Relaxed surfaces of TlGeCl7 (P-3)

Miller indices refer to the conventional cell with roughly a = 6.6 Å, c = 15.3 Å. A slab's termination, or an adsorbate's site, needn't be the most stable one. Unless it was free, the lattice is the bulk crystal's, which may come from another functional.

A (0001) slab (14 Cl, 2 Ge and 2 Tl atoms), relaxed in r2SCAN+rVV10 with the first 4 atoms held:
18
Lattice="6.5839 0 0 -3.2919 5.7018 0 0 0 26.5232" pbc="T T F"
Ge 3.292 1.901 12.338
Cl 2.204 0.211 13.05
Cl 5.299 1.803 13.05
Cl 2.373 3.687 13.05
Cl 0.917 2.03 7.375
Cl -1.992 3.892 7.375
Cl 1.075 5.481 7.375
Ge 0 3.801 8.086
Cl 3.292 1.901 10.227
Cl 0 3.801 10.198
Cl 1.144 1.988 16.157
Cl -2.142 3.717 16.157
Cl 0.999 5.698 16.157
Tl 3.292 1.901 17.638
Tl 0 3.801 17.645
Cl 2.313 0.002 19.135
Cl 5.426 2.002 19.135
Cl 2.138 3.698 19.135

A (0001) slab (14 Cl, 2 Ge and 2 Tl atoms), relaxed in r2SCAN+rVV10:
18
Lattice="6.5839 0 0 -3.2919 5.7018 0 0 0 29.6251" pbc="T T F"
Cl 3.292 1.901 7.395
Ge 3.292 1.901 9.508
Cl 2.211 0.216 10.203
Cl 5.291 1.807 10.203
Cl 2.374 3.679 10.203
Cl 1.141 1.986 13.331
Cl -2.142 3.721 13.331
Cl 1.002 5.697 13.331
Tl 3.292 1.901 14.808
Tl 0 3.801 14.817
Cl 2.29 0.005 16.294
Cl 5.434 1.981 16.294
Cl 2.151 3.716 16.294
Cl 0.918 2.023 19.422
Cl -1.999 3.895 19.422
Cl 1.081 5.485 19.422
Ge 0 3.801 20.117
Cl 0 3.801 22.23

A (10-10) slab (28 Cl, 4 Ge and 4 Tl atoms), relaxed in r2SCAN+rVV10:
36
Lattice="6.5839 0 0 0 15.403 0 0 0 25.8124" pbc="T T F"
Cl 3.212 0.843 6.83
Cl 4.268 4.68 7.696
Tl 3.358 0.401 9.147
Cl 3.356 7.7 9.104
Cl 1.207 14.193 9.165
Cl 1.239 4.954 9.303
Ge 3.257 5.598 9.312
Cl 5.719 10.734 9.309
Cl 5.602 1.853 9.433
Cl 4.471 14.076 10.628
Tl 0.082 0.162 11.007
Cl 2.263 1.701 11.041
Cl 4.175 5.027 11.133
Cl 0.128 7.927 11.063
Ge 0.106 10.04 11.057
Cl 2.092 10.776 11.093
Cl 5.635 10.733 12.76
Cl 1 13.955 12.801
Cl 5.584 1.448 13.012
Cl 0.948 4.67 13.052
Cl 4.492 4.627 14.719
Cl 6.456 7.476 14.749
Cl 2.409 10.376 14.679
Ge 6.478 5.363 14.755
Cl 4.321 13.702 14.771
Tl 6.502 15.241 14.806
Cl 2.112 1.327 15.184
Cl 0.982 13.55 16.379
Cl 0.865 4.669 16.503
Ge 3.327 9.805 16.501
Cl 5.345 10.449 16.509
Cl 5.377 1.21 16.647
Cl 3.228 7.703 16.709
Tl 3.226 15.002 16.666
Cl 2.316 10.723 18.116
Cl 3.372 14.56 18.982

A (01-11) slab (42 Cl, 6 Ge and 6 Tl atoms), relaxed in r2SCAN+rVV10:
54
Lattice="6.5839 0 0 -3.2919 16.4245 0 0 0 29.8456" pbc="T T F"
Cl 0.976 1.134 6.366
Cl 2.293 12.581 8.069
Tl 6.061 0.827 8.153
Cl 0.988 6.476 8.443
Cl 0.772 16.044 8.486
Cl -0.008 9.726 9.046
Cl 5.565 3.197 9.116
Cl -1.345 13.251 9.719
Ge -0.043 7.745 9.788
Cl 4.532 7.094 9.97
Ge 3.257 12.533 9.953
Cl 0.942 0.422 10.263
Cl 3.293 10.549 10.678
Cl 2.127 3.966 10.955
Cl 2.208 13.776 11.306
Tl -0.009 2.551 11.441
Cl 0.912 7.676 11.678
Cl 4.417 1.198 12.043
Cl 5.435 4.601 12.572
Cl -0.964 14.656 13.078
Tl 3.284 3.247 13.174
Cl 4.354 8.516 13.525
Cl 1.132 1.843 13.668
Cl 3.305 11.757 14.174
Cl 2.304 5.354 14.363
Cl 1.99 15.255 14.796
Ge 3.304 9.764 14.877
Cl 1.302 9.087 15.049
Ge -0.012 14.578 14.968
Cl 4.28 2.563 15.482
Cl -0.013 12.585 15.672
Cl -1.132 6.075 16.177
Cl -1.063 15.826 16.32
Tl 3.3 4.67 16.671
Cl 4.256 9.686 16.768
Cl 1.149 3.317 17.273
Cl 2.167 6.72 17.802
Cl 5.672 0.242 18.167
Tl 0.009 5.367 18.404
Cl 1.084 10.566 18.539
Cl 4.457 3.952 18.891
Cl -0.001 13.793 19.168
Cl -0.942 7.495 19.583
Cl 2.052 0.824 19.875
Ge 0.035 11.809 19.892
Ge 0.043 0.172 20.058
Cl -1.947 11.092 20.126
Cl 1.019 4.72 20.73
Cl 3.3 14.616 20.799
Cl 5.596 1.441 21.402
Cl 2.52 8.298 21.36
Tl 0.523 7.09 21.692
Cl 0.999 11.761 21.776
Cl -0.976 6.783 23.479

A (0001) slab (28 Cl, 4 Ge and 4 Tl atoms), relaxed in r2SCAN+rVV10 with the first 20 atoms held:
36
Lattice="6.5839 0 0 -3.2919 5.7018 0 0 0 45.0281" pbc="T T F"
Tl 3.292 1.901 14.808
Tl 0 3.801 14.817
Cl 2.288 0.004 16.309
Cl 5.436 1.979 16.309
Cl 2.152 3.718 16.309
Cl 0.919 2.015 19.589
Cl -2.007 3.898 19.589
Cl 1.088 5.49 19.589
Ge 0 3.801 20.3
Cl 0 3.801 22.425
Cl 3.292 1.901 22.603
Ge 3.292 1.901 24.728
Cl 2.204 0.211 25.439
Cl 5.299 1.803 25.439
Cl 2.373 3.687 25.439
Cl 1.14 1.983 28.719
Cl -2.144 3.723 28.719
Cl 1.004 5.697 28.719
Tl 3.292 1.901 30.211
Tl 0 3.801 30.22
Cl 3.292 1.901 7.395
Ge 3.292 1.901 9.508
Cl 2.211 0.216 10.203
Cl 5.291 1.807 10.203
Cl 2.374 3.679 10.203
Cl 1.141 1.986 13.331
Cl -2.142 3.721 13.331
Cl 1.002 5.697 13.331
Cl 2.29 0.005 31.697
Cl 5.434 1.981 31.697
Cl 2.151 3.716 31.697
Cl 0.918 2.023 34.825
Cl -1.999 3.895 34.825
Cl 1.081 5.485 34.825
Ge 0 3.801 35.52
Cl 0 3.801 37.633
